Relaxed structures: I4/mmm Ca4Bi2O(001) on I-42d AgInTe2(001)

2 cells of Ca4Bi2O(001) on 1 of AgInTe2(001), with [110] along [100]; the film is strained by −2.7% and −2.7% in the plane and +1.6% along its normal. The learned potential PET-MAD placed the film on the substrate, for up to three pairs of terminations. DFT then relaxed up to 6 Å on each side of the interface, with the rest of the substrate held and the rest of the film rigid, and the same atoms of each slab alone.

The interface (7 Ag, 12 Bi, 24 Ca, 7 In, 6 O and 14 Te atoms), relaxed in r2SCAN+rVV10:
70
Lattice="6.4964 0 0 0 6.4964 0 0 0 60.48" pbc="T T F"
Te 4.595 5.431 7.387
Ag 4.149 3.596 9.25
In 5.988 6.089 9.548
Te 1.646 4.731 10.691
Te 4.761 1.645 11.009
Ag 3.062 6.338 12.448
In 0.046 3.262 12.48
Te 1.624 1.596 14.044
Te 4.872 4.9 14.044
Ag 0 0 15.63
In 3.248 3.248 15.63
Te 4.9 1.624 17.216
Te 1.596 4.872 17.216
In 3.248 0 18.803
Ag 0 3.248 18.803
Te 1.624 1.652 20.389
Te 4.872 4.845 20.389
In 0 0 21.975
Ag 3.248 3.248 21.975
Te 4.845 1.624 23.562
Te 1.652 4.872 23.562
Ag 3.184 0.07 25.154
In 6.479 3.317 25.15
Te 4.508 4.549 26.708
Te 1.659 1.73 26.773
Ag 6.112 0.09 27.686
In 4.305 2.006 28.232
Te 1.525 4.988 29.009
Ca 0.989 2.044 30.102
Ca 4.423 5.535 30.234
Bi 4.19 2.38 31.306
Bi 0.938 5.652 31.713
Ca 2.627 0.778 33.858
Ca 5.819 0.777 33.863
Ca 2.609 3.985 33.86
Ca 5.821 3.968 33.866
O 0.969 2.365 34.148
O 4.23 5.627 34.139
Bi 4.221 2.377 36.135
Bi 0.973 5.625 36.135
Ca 0.971 2.375 36.544
Ca 4.219 5.623 36.544
Ca 4.217 2.377 39.375
Ca 0.969 5.625 39.375
Bi 0.969 2.377 39.788
Bi 4.218 5.625 39.788
Ca 2.596 0.752 42.143
Ca 5.843 0.752 42.144
O 4.219 2.378 42.145
Ca 2.594 4 42.144
Ca 5.844 4 42.143
O 0.97 5.626 42.145
Bi 0.973 2.377 44.502
Bi 4.221 5.625 44.502
Ca 4.219 2.375 44.911
Ca 0.971 5.623 44.911
Ca 0.969 2.377 47.742
Ca 4.217 5.625 47.742
Bi 4.218 2.377 48.155
Bi 0.969 5.625 48.155
Ca 2.594 0.753 50.514
Ca 5.84 0.75 50.514
Ca 2.592 3.999 50.514
Ca 5.843 4.001 50.514
O 0.97 2.377 50.593
O 4.218 5.625 50.593
Bi 4.218 2.376 52.93
Bi 0.97 5.624 52.93
Ca 0.971 2.375 53.1
Ca 4.219 5.623 53.1

The strained slab of I4/mmm Ca4Bi2O(001) alone (12 Bi, 24 Ca and 6 O atoms), relaxed in r2SCAN+rVV10:
42
Lattice="6.4964 0 0 0 6.4964 0 0 0 35.84" pbc="T T F"
Ca 0.992 2.378 6.936
Ca 4.24 5.626 6.935
Bi 4.24 2.378 7.151
Bi 0.992 5.626 7.151
Ca 2.616 0.754 9.533
Ca 5.864 0.754 9.534
O 0.992 2.378 9.457
Ca 2.617 4.002 9.533
Ca 5.865 4.003 9.533
O 4.24 5.626 9.458
Bi 4.24 2.379 11.919
Bi 0.992 5.627 11.919
Ca 0.991 2.377 12.328
Ca 4.239 5.625 12.328
Ca 4.237 2.379 15.159
Ca 0.989 5.627 15.159
Bi 0.989 2.379 15.572
Bi 4.237 5.628 15.572
Ca 2.616 0.754 17.927
Ca 5.862 0.755 17.928
O 4.238 2.38 17.929
Ca 2.614 4.003 17.928
Ca 5.864 4.002 17.927
O 0.99 5.628 17.929
Bi 0.992 2.379 20.286
Bi 4.24 5.627 20.286
Ca 4.239 2.377 20.695
Ca 0.991 5.625 20.695
Ca 0.989 2.379 23.526
Ca 4.237 5.627 23.526
Bi 4.237 2.379 23.939
Bi 0.989 5.628 23.939
Ca 2.614 0.755 26.298
Ca 5.86 0.753 26.298
Ca 2.612 4.001 26.298
Ca 5.862 4.003 26.298
O 0.99 2.379 26.377
O 4.238 5.627 26.377
Bi 4.238 2.378 28.713
Bi 0.99 5.627 28.713
Ca 0.99 2.377 28.884
Ca 4.239 5.625 28.884
